Relaxed structures: Sc2S2Se

Films of Sc2S2Se with (100) faces were cut to different thicknesses. Each has the bulk's composition, and bare surfaces. Indices refer to the conventional cell of the ordered crystal (I-4m2). The in-plane lattice was held at the bulk's, and all atoms relaxed.

The (100) surface of Sc2S2Se (I-4m2), 3.8 Å film, relaxed in LDA:
10
Lattice="3.7749 0 0 0 16.004 0 0 0 14.887" pbc="T T F"
S 0 5.746 5.839
Se 0 13.442 6.121
S 0 1.148 7.444
S 1.887 9.15 7.443
Sc 1.887 12.178 7.36
Sc 1.887 15.498 7.425
Sc 0 4.176 7.527
Sc 0 7.496 7.462
Se 1.887 5.44 8.766
S 1.887 13.748 9.048

The (100) surface of Sc2S2Se (I-4m2), 7.5 Å film, relaxed in LDA:
20
Lattice="3.7749 0 0 0 16.004 0 0 0 18.6611" pbc="T T F"
S 0 5.705 6.233
Se 0 13.669 6.293
S 0 1.321 6.739
Sc 1.887 15.707 6.96
S 1.887 9.365 7.212
Sc 0 7.84 7.411
Sc 0 3.765 7.48
Sc 1.887 12.499 7.783
S 1.887 14.646 9.083
Se 1.887 3.504 9.24
Se 0 11.506 9.421
S 0 6.644 9.578
Sc 0 4.497 10.878
Sc 1.887 11.767 11.182
Sc 1.887 15.842 11.25
S 0 1.363 11.449
Sc 0 7.705 11.701
S 1.887 9.323 11.922
Se 1.887 5.667 12.368
S 1.887 13.707 12.428
